Relaxed structures: La2Ni3Ge

Films of La2Ni3Ge with (11-20) faces were cut to different thicknesses. Each has the bulk's composition, and bare surfaces. Indices refer to the conventional cell of the ordered crystal (P-6m2). The in-plane lattice was held at the bulk's, and all atoms relaxed.

La2Ni3Ge (P-6m2), relaxed in PBEsol:
{"group": "P-6m2", "cell": {"a": 4.087, "c": 8.053}, "sites": [["Ge", "1f", "2/3", "1/3", 0.5], ["La", "2g", 0, 0, 0.2423], ["Ni", "1c", "1/3", "2/3", 0], ["Ni", "1d", "1/3", "2/3", 0.5], ["Ni", "1e", "2/3", "1/3", 0]]}

La2Ni3Ge (P-6m2), relaxed in r2SCAN+rVV10:
{"group": "P-6m2", "cell": {"a": 4.101, "c": 8.166}, "sites": [["Ge", "1f", "2/3", "1/3", 0.5], ["La", "2g", 0, 0, 0.2433], ["Ni", "1c", "1/3", "2/3", 0], ["Ni", "1d", "1/3", "2/3", 0.5], ["Ni", "1e", "2/3", "1/3", 0]]}

The (11-20) surface of La2Ni3Ge (P-6m2), 4.1 Å film, relaxed in r2SCAN:
12
Lattice="8.2178 0 0 0 7.1285 0 0 0 15.0434" pbc="T T F"
Ge 4.109 6.121 6.201
Ni 0 1 6.559
La 2.011 3.59 6.669
La 6.207 3.59 6.669
Ni 0 5.873 6.716
Ni 4.109 1.212 6.923
Ni 4.109 4.776 8.121
Ni 0 2.309 8.328
La 2.011 0.025 8.375
La 6.207 0.025 8.375
Ni 0 4.565 8.485
Ge 4.109 2.556 8.842

The (11-20) surface of La2Ni3Ge (P-6m2), 4.1 Å film, relaxed in PBEsol:
12
Lattice="8.0531 0 0 0 7.0783 0 0 0 15.0434" pbc="T T F"
Ge 4.027 6.081 6.183
Ni 0 1.012 6.555
La 1.96 3.549 6.687
La 6.093 3.549 6.687
Ni 0 5.822 6.677
Ni 4.027 1.223 6.918
Ni 4.027 4.763 8.125
La 1.96 0.009 8.356
La 6.093 0.009 8.356
Ni 0 2.283 8.366
Ni 0 4.551 8.489
Ge 4.027 2.542 8.861

The (11-20) surface of La2Ni3Ge (P-6m2), 4.1 Å film, relaxed in r2SCAN+rVV10:
12
Lattice="8.1664 0 0 0 7.1034 0 0 0 15.0434" pbc="T T F"
Ge 4.083 6.111 6.192
Ni 0 0.996 6.561
La 1.997 3.568 6.659
La 6.169 3.568 6.659
Ni 0 5.844 6.705
Ni 4.083 1.224 6.926
Ni 4.083 4.776 8.118
Ni 0 2.292 8.339
La 1.997 0.016 8.384
La 6.169 0.016 8.384
Ni 0 4.547 8.482
Ge 4.083 2.559 8.851

The (11-20) surface of La2Ni3Ge (P-6m2), 6.1 Å film, relaxed in r2SCAN:
18
Lattice="8.2178 0 0 0 7.1285 0 0 0 17.0868" pbc="T T F"
Ge 4.109 5.891 6.392
La 2.01 3.55 6.499
La 6.207 3.55 6.499
Ni 4.109 1.08 6.733
Ni 0 1.188 6.681
Ni 0 5.959 6.675
La 1.997 0.024 8.543
La 6.221 0.024 8.543
Ni 0 2.46 8.543
Ge 4.109 2.529 8.543
Ni 0 4.701 8.543
Ni 4.109 4.853 8.543
Ni 4.109 1.08 10.353
Ni 0 1.188 10.405
Ni 0 5.959 10.412
La 2.01 3.55 10.587
La 6.207 3.55 10.587
Ge 4.109 5.891 10.695

The (11-20) surface of La2Ni3Ge (P-6m2), 6.1 Å film, relaxed in PBEsol:
18
Lattice="8.0531 0 0 0 7.0783 0 0 0 17.0868" pbc="T T F"
Ge 4.027 5.864 6.395
La 1.95 3.513 6.524
La 6.103 3.513 6.524
Ni 4.027 1.091 6.73
Ni 0 1.177 6.657
Ni 0 5.898 6.651
La 1.947 0.03 8.543
La 6.106 0.03 8.543
Ni 0 2.423 8.543
Ge 4.027 2.519 8.543
Ni 0 4.676 8.543
Ni 4.027 4.838 8.543
Ni 4.027 1.091 10.357
Ni 0 1.177 10.43
Ni 0 5.898 10.435
La 1.95 3.513 10.563
La 6.103 3.513 10.563
Ge 4.027 5.864 10.692

The (11-20) surface of La2Ni3Ge (P-6m2), 6.1 Å film, relaxed in r2SCAN+rVV10:
18
Lattice="8.1664 0 0 0 7.1034 0 0 0 17.0868" pbc="T T F"
Ge 4.083 5.876 6.385
La 1.998 3.531 6.495
La 6.169 3.531 6.495
Ni 4.083 1.086 6.732
Ni 0 1.181 6.68
Ni 0 5.932 6.673
La 1.985 0.022 8.543
La 6.182 0.022 8.543
Ni 0 2.447 8.543
Ge 4.083 2.528 8.543
Ni 0 4.683 8.543
Ni 4.083 4.849 8.543
Ni 4.083 1.086 10.355
Ni 0 1.181 10.407
Ni 0 5.932 10.413
La 1.998 3.531 10.592
La 6.169 3.531 10.592
Ge 4.083 5.876 10.701

The (11-20) surface of La2Ni3Ge (P-6m2), 8.2 Å film, relaxed in r2SCAN:
24
Lattice="8.2178 0 0 0 7.1285 0 0 0 19.1302" pbc="T T F"
Ge 4.109 5.903 6.317
La 2.003 3.549 6.573
La 6.214 3.549 6.573
Ni 0 5.964 6.647
Ni 4.109 1.077 6.736
Ni 0 1.218 6.67
La 1.982 0.01 8.422
La 6.235 0.01 8.422
Ni 4.109 4.81 8.425
Ni 0 4.709 8.529
Ni 0 2.402 8.616
Ge 4.109 2.441 8.617
Ni 0 5.966 10.515
Ge 4.109 6.006 10.513
Ni 0 1.145 10.602
Ni 4.109 1.246 10.705
La 1.982 3.575 10.708
La 6.235 3.575 10.708
Ni 4.109 4.641 12.394
Ni 0 2.4 12.483
Ni 0 4.782 12.46
La 2.003 7.113 12.557
La 6.214 7.113 12.557
Ge 4.109 2.338 12.813

The (11-20) surface of La2Ni3Ge (P-6m2), 8.2 Å film, relaxed in PBEsol:
24
Lattice="8.0531 0 0 0 7.0783 0 0 0 19.1302" pbc="T T F"
Ge 4.027 5.882 6.311
La 1.956 3.51 6.609
La 6.097 3.51 6.609
Ni 0 5.92 6.63
Ni 0 1.222 6.659
Ni 4.027 1.093 6.752
La 1.931 0.008 8.428
La 6.122 0.008 8.428
Ni 4.027 4.779 8.408
Ni 0 4.671 8.517
Ni 0 2.368 8.632
Ge 4.027 2.422 8.649
Ni 0 5.907 10.498
Ge 4.027 5.961 10.481
Ni 0 1.132 10.614
Ni 4.027 1.24 10.722
La 1.931 3.547 10.702
La 6.122 3.547 10.702
Ni 4.027 4.632 12.378
Ni 0 2.38 12.5
Ni 0 4.761 12.471
La 1.956 7.049 12.521
La 6.097 7.049 12.521
Ge 4.027 2.342 12.819

The (11-20) surface of La2Ni3Ge (P-6m2), 8.2 Å film, relaxed in r2SCAN+rVV10:
24
Lattice="8.1664 0 0 0 7.1034 0 0 0 19.1302" pbc="T T F"
Ge 4.083 5.888 6.315
La 1.99 3.529 6.568
La 6.176 3.529 6.568
Ni 0 5.938 6.648
Ni 4.083 1.083 6.737
Ni 0 1.213 6.671
La 1.97 0.01 8.43
La 6.196 0.01 8.43
Ni 4.083 4.801 8.425
Ni 0 4.691 8.53
Ni 0 2.389 8.62
Ge 4.083 2.438 8.619
Ni 0 5.94 10.511
Ge 4.083 5.99 10.511
Ni 0 1.139 10.6
Ni 4.083 1.249 10.705
La 1.97 3.562 10.7
La 6.196 3.562 10.7
Ni 4.083 4.635 12.393
Ni 0 2.386 12.482
Ni 0 4.764 12.459
La 1.99 7.081 12.562
La 6.176 7.081 12.562
Ge 4.083 2.336 12.815
